Relaxed structures from a DFT study of perovskite BaTiO3 with 1 N for O and 1 F for O in 8 formula units; lowest arrangement found, stress-free

They can include metastable forms, forms that only their symmetry keeps from distorting, and reference structures, such as a clean host or a free molecule. Many lattices were held, and may come from another functional. Learned potentials proposed many of the starting structures, and made any amorphous part.

A crystal, started in the perovskite structure (8 Ba, 1 F, 1 N, 22 O and 8 Ti atoms), loosely relaxed in PBEsol with the lattice free:
40
Lattice="8.11 -0.0024 0.0033 -0.0025 7.955 -0.0031 0.0033 -0.003 7.918" pbc="T T T"
Ba 4.055 3.956 0.003
O 2.032 0.028 1.949
O 2.033 3.999 1.947
F 4.055 5.981 1.95
O 6.037 0.024 1.952
Ti 2.131 1.934 2.008
Ti 6.168 1.931 2.012
O 3.978 1.99 1.956
O 8.019 1.988 1.957
O 6.035 4.004 1.95
Ti 1.846 5.911 1.992
Ti 6.269 5.913 1.994
N 0.002 5.96 1.963
O 1.993 2.003 3.919
O 6.037 2.002 3.92
Ba 4.06 3.96 3.947
O 2.078 5.983 3.923
O 6.075 5.983 3.929
Ba 0.003 3.925 3.98
Ba 0.017 7.948 3.982
Ba 4.071 7.925 3.955
O 2.038 0.038 5.91
O 6.077 0.033 5.912
O 3.992 1.998 5.913
O 8.032 1.99 5.919
O 2.032 4.005 5.908
O 6.078 4.009 5.911
O 0.079 5.973 5.917
O 4.117 5.97 5.918
Ti 2.136 1.922 5.965
Ti 6.167 1.918 5.969
Ti 1.94 5.894 5.953
Ti 5.975 5.895 5.953
O 1.997 2.002 7.872
O 6.037 2 7.874
Ba 8.111 3.92 7.897
O 2.077 5.981 7.881
O 6.079 5.982 7.881
Ba 0.017 7.948 7.89
Ba 4.071 7.927 7.913

A crystal, started in the perovskite structure (Ba8Ti8NO22F), relaxed in PBEsol with the lattice free:
{"group": "Cm", "cell": {"a": 11.205, "b": 11.2, "c": 8.148, "beta": 90.15}, "sites": [["Ba", "2a", 0.0009, 0, 0.502], ["Ba", "2a", 0.0024, 0.5, 0.0022], ["Ba", "2a", 0.4962, 0.5, 0.0015], ["Ba", "2a", 0.4993, 0, 0.5024], ["Ba", "4b", 0.2492, 0.2532, 0.0019], ["Ba", "4b", 0.2496, 0.2493, 0.5022], ["F", "2a", 0.2528, 0, 0.4954], ["N", "2a", 0.251, 0, 0.997], ["O", "2a", 0.2519, 0.5, 0.9857], ["O", "2a", 0.2525, 0.5, 0.4878], ["O", "4b", 0.002, 0.2502, 0.4882], ["O", "4b", 0.002, 0.2503, 0.9865], ["O", "4b", 0.1284, 0.125, 0.2483], ["O", "4b", 0.1285, 0.1248, 0.7419], ["O", "4b", 0.129, 0.376, 0.7419], ["O", "4b", 0.1291, 0.376, 0.244], ["O", "4b", 0.3785, 0.1252, 0.742], ["O", "4b", 0.3787, 0.3744, 0.2438], ["O", "4b", 0.3787, 0.1254, 0.2481], ["O", "4b", 0.3788, 0.3743, 0.7423], ["Ti", "2a", 0.2456, 0.5, 0.7588], ["Ti", "2a", 0.2459, 0.5, 0.2621], ["Ti", "2a", 0.2473, 0, 0.2241], ["Ti", "2a", 0.2474, 0, 0.7709], ["Ti", "4b", 0.4963, 0.2509, 0.7605], ["Ti", "4b", 0.4965, 0.2508, 0.2628]]}

A crystal, started in the perovskite structure (Ba8Ti8NO22F), relaxed in r2SCAN+rVV10 with the lattice free:
{"group": "Cm", "cell": {"a": 11.249, "b": 11.241, "c": 8.175, "beta": 90.17}, "sites": [["Ba", "2a", 0.0013, 0, 0.5017], ["Ba", "2a", 0.0026, 0.5, 0.0019], ["Ba", "2a", 0.4958, 0.5, 0.0011], ["Ba", "2a", 0.4988, 0, 0.502], ["Ba", "4b", 0.2491, 0.2534, 0.0016], ["Ba", "4b", 0.2495, 0.2489, 0.5018], ["F", "2a", 0.2528, 0, 0.4956], ["N", "2a", 0.251, 0, 0.9971], ["O", "2a", 0.252, 0.5, 0.9847], ["O", "2a", 0.2526, 0.5, 0.4875], ["O", "4b", 0.002, 0.2503, 0.9859], ["O", "4b", 0.0021, 0.2502, 0.4874], ["O", "4b", 0.1287, 0.1248, 0.2483], ["O", "4b", 0.1288, 0.1246, 0.7425], ["O", "4b", 0.1294, 0.3763, 0.7421], ["O", "4b", 0.1295, 0.3764, 0.2445], ["O", "4b", 0.3788, 0.1254, 0.7425], ["O", "4b", 0.379, 0.1256, 0.2483], ["O", "4b", 0.3791, 0.3741, 0.2442], ["O", "4b", 0.3792, 0.3739, 0.7425], ["Ti", "2a", 0.2448, 0.5, 0.7586], ["Ti", "2a", 0.2453, 0.5, 0.2628], ["Ti", "2a", 0.2468, 0, 0.2234], ["Ti", "2a", 0.2468, 0, 0.7717], ["Ti", "4b", 0.4957, 0.251, 0.7608], ["Ti", "4b", 0.4959, 0.2509, 0.2629]]}

A crystal, started in the perovskite structure (Ba8Ti8NO22F), relaxed in LDA with the lattice free:
{"group": "Cm", "cell": {"a": 11.103, "b": 11.104, "c": 8.036, "beta": 90.03}, "sites": [["Ba", "2a", 0.0016, 0, 0.0011], ["Ba", "2a", 0.4953, 0, 0.001], ["Ba", "2a", 0.4981, 0.5, 0.5013], ["Ba", "2a", 0.4991, 0, 0.5013], ["Ba", "4b", 0.2484, 0.2469, 0.001], ["Ba", "4b", 0.2485, 0.2505, 0.5013], ["F", "2a", 0.2492, 0.5, 0.4959], ["N", "2a", 0.2489, 0.5, 0.997], ["O", "2a", 0.2492, 0, 0.9881], ["O", "2a", 0.2493, 0, 0.4896], ["O", "4b", 0.1243, 0.3748, 0.249], ["O", "4b", 0.1244, 0.3749, 0.7418], ["O", "4b", 0.1248, 0.1246, 0.2443], ["O", "4b", 0.1248, 0.1246, 0.7427], ["O", "4b", 0.3744, 0.125, 0.2442], ["O", "4b", 0.3745, 0.375, 0.7418], ["O", "4b", 0.3745, 0.1251, 0.7428], ["O", "4b", 0.3746, 0.3749, 0.249], ["O", "4b", 0.4992, 0.2501, 0.4902], ["O", "4b", 0.4992, 0.2501, 0.9886], ["Ti", "2a", 0.2473, 0, 0.7571], ["Ti", "2a", 0.2474, 0, 0.2599], ["Ti", "2a", 0.2482, 0.5, 0.7693], ["Ti", "2a", 0.2482, 0.5, 0.2254], ["Ti", "4b", 0.4977, 0.2495, 0.7585], ["Ti", "4b", 0.4978, 0.2496, 0.2608]]}
